Relaxed structures: Fd-3m Si(100) on P-421m BaSe3(001)

4 cells of Si(100) on 1 of BaSe3(001), with [01-1] along [100]; the film is strained by −4.9% and −4.9% in the plane and +4.2% along its normal. The learned potential PET-MAD placed the film on the substrate, for up to three pairs of terminations. DFT then relaxed up to 6 Å on each side of the interface, with the rest of the substrate held and the rest of the film rigid, and the same atoms of each slab alone.

The interface (Ba12H8Se36Si68), relaxed in r2SCAN+rVV10:
124
Lattice="7.3075 0 0 0 7.3075 0 0 0 64" pbc="T T F"
Se 5.935 2.296 6.643
Se 1.35 5.029 6.653
Se 7.296 3.659 8.032
Ba 7.306 0.019 8.567
Ba 3.65 3.667 8.564
Se 3.659 0.01 9.417
Se 5.088 5.875 10.646
Se 2.22 1.436 10.653
Se 5.886 2.237 10.819
Se 1.414 5.074 10.816
Se 0 3.654 12.121
Ba 0 0 12.845
Ba 3.654 3.654 12.845
Se 3.654 0 13.569
Se 2.256 1.397 14.901
Se 5.051 5.91 14.901
Se 5.91 2.256 15.017
Se 1.397 5.051 15.017
Se 0 3.654 16.349
Ba 0 0 17.074
Ba 3.654 3.654 17.074
Se 3.654 0 17.798
Se 2.256 1.397 19.13
Se 5.051 5.91 19.13
Se 5.91 2.256 19.246
Se 1.397 5.051 19.246
Se 0 3.654 20.578
Ba 0 0 21.302
Ba 3.654 3.654 21.302
Se 3.654 0 22.027
Se 2.256 1.397 23.358
Se 5.051 5.91 23.358
Se 5.91 2.256 23.475
Se 1.397 5.051 23.475
Se 0 3.654 24.806
Ba 0 0 25.531
Ba 3.654 3.654 25.531
Se 3.635 0.001 26.219
Se 2.219 1.452 27.45
Se 5.039 5.91 27.605
Se 5.884 2.18 27.731
Se 1.449 5.001 27.785
Se 7.279 3.598 29.013
Ba 0.184 0.023 29.733
Ba 3.676 3.626 29.919
Se 3.801 7.073 30.116
Se 2.534 0.736 31.938
Se 6.351 5.149 31.89
Si 2.708 4.109 33.212
Si 2.683 6.479 33.661
Si 6.333 6.457 33.869
Si 6.392 4.117 33.998
Si 1.122 3.595 34.884
Si 4.331 3.609 34.865
Si 0.927 7.102 34.987
Si 4.444 7.114 34.983
Si 0.913 1.728 36.271
Si 4.504 1.74 36.262
Si 0.924 5.309 36.448
Si 4.505 5.318 36.438
Si 2.712 1.685 37.745
Si 6.36 1.713 37.7
Si 6.365 5.335 37.791
Si 2.717 5.349 37.852
Si 2.711 3.52 39.187
Si 6.365 3.52 39.187
Si 2.711 7.174 39.187
Si 6.365 7.174 39.187
Si 0.884 3.52 40.602
Si 4.538 3.52 40.602
Si 0.884 7.174 40.602
Si 4.538 7.174 40.602
Si 0.884 1.693 42.017
Si 4.538 1.693 42.017
Si 0.884 5.347 42.017
Si 4.538 5.347 42.017
Si 2.711 1.693 43.431
Si 6.365 1.693 43.431
Si 2.711 5.347 43.431
Si 6.365 5.347 43.431
Si 2.711 3.52 44.846
Si 6.365 3.52 44.846
Si 2.711 7.174 44.846
Si 6.365 7.174 44.846
Si 0.884 3.52 46.261
Si 4.538 3.52 46.261
Si 0.884 7.174 46.261
Si 4.538 7.174 46.261
Si 0.884 1.693 47.675
Si 4.538 1.693 47.675
Si 0.884 5.347 47.675
Si 4.538 5.347 47.675
Si 2.711 1.693 49.09
Si 6.365 1.693 49.09
Si 2.711 5.347 49.09
Si 6.365 5.347 49.09
Si 2.711 3.52 50.504
Si 6.365 3.52 50.504
Si 2.711 7.174 50.504
Si 6.365 7.174 50.504
Si 0.884 3.519 51.912
Si 4.538 3.519 51.912
Si 0.884 7.173 51.912
Si 4.538 7.173 51.912
Si 0.92 1.694 53.322
Si 4.574 1.694 53.322
Si 0.92 5.347 53.322
Si 4.574 5.347 53.322
Si 2.75 1.697 54.728
Si 6.404 1.697 54.728
Si 2.75 5.351 54.728
Si 6.404 5.351 54.728
Si 2.415 3.524 56.078
Si 6.069 3.524 56.078
Si 2.415 7.178 56.078
Si 6.069 7.178 56.078
H 0.935 3.525 56.237
H 4.588 3.525 56.237
H 0.935 7.178 56.237
H 4.588 7.178 56.237
H 2.884 3.523 57.484
H 6.538 3.523 57.484
H 2.884 7.177 57.484
H 6.538 7.177 57.484

The strained slab of Fd-3m Si(100) alone (H8Si68), relaxed in r2SCAN+rVV10:
76
Lattice="7.3075 0 0 0 7.3075 0 0 0 38.4" pbc="T T F"
Si 2.708 3.945 7.123
Si 6.363 6.651 7.123
Si 6.362 4.452 7.95
Si 2.709 6.144 7.951
Si 1.008 3.53 8.706
Si 4.41 3.53 8.706
Si 0.756 7.066 8.706
Si 4.662 7.066 8.706
Si 0.881 1.644 10.074
Si 4.535 1.644 10.074
Si 0.882 5.298 10.247
Si 4.535 5.298 10.247
Si 2.708 1.633 11.53
Si 6.362 1.655 11.53
Si 2.708 5.297 11.632
Si 6.362 5.299 11.632
Si 2.707 3.471 12.995
Si 6.361 3.471 12.995
Si 2.707 7.125 12.995
Si 6.361 7.125 12.995
Si 0.88 3.471 14.41
Si 4.534 3.471 14.41
Si 0.88 7.125 14.41
Si 4.534 7.125 14.41
Si 0.88 1.644 15.825
Si 4.534 1.644 15.825
Si 0.88 5.298 15.825
Si 4.534 5.298 15.825
Si 2.707 1.644 17.239
Si 6.361 1.644 17.239
Si 2.707 5.298 17.239
Si 6.361 5.298 17.239
Si 2.707 3.471 18.654
Si 6.361 3.471 18.654
Si 2.707 7.125 18.654
Si 6.361 7.125 18.654
Si 0.88 3.471 20.069
Si 4.534 3.471 20.069
Si 0.88 7.125 20.069
Si 4.534 7.125 20.069
Si 0.88 1.644 21.483
Si 4.534 1.644 21.483
Si 0.88 5.298 21.483
Si 4.534 5.298 21.483
Si 2.707 1.644 22.898
Si 6.361 1.644 22.898
Si 2.707 5.298 22.898
Si 6.361 5.298 22.898
Si 2.707 3.471 24.312
Si 6.361 3.471 24.312
Si 2.707 7.125 24.312
Si 6.361 7.125 24.312
Si 0.88 3.47 25.72
Si 4.534 3.47 25.72
Si 0.88 7.124 25.72
Si 4.534 7.124 25.72
Si 0.916 1.645 27.13
Si 4.57 1.645 27.13
Si 0.916 5.298 27.13
Si 4.57 5.298 27.13
Si 2.746 1.648 28.537
Si 6.4 1.648 28.537
Si 2.746 5.302 28.537
Si 6.4 5.302 28.537
Si 2.411 3.475 29.887
Si 6.065 3.475 29.887
Si 2.411 7.129 29.887
Si 6.065 7.129 29.887
H 0.931 3.475 30.045
H 4.585 3.475 30.045
H 0.931 7.129 30.045
H 4.585 7.129 30.045
H 2.881 3.474 31.293
H 6.534 3.474 31.293
H 2.881 7.128 31.293
H 6.534 7.128 31.293
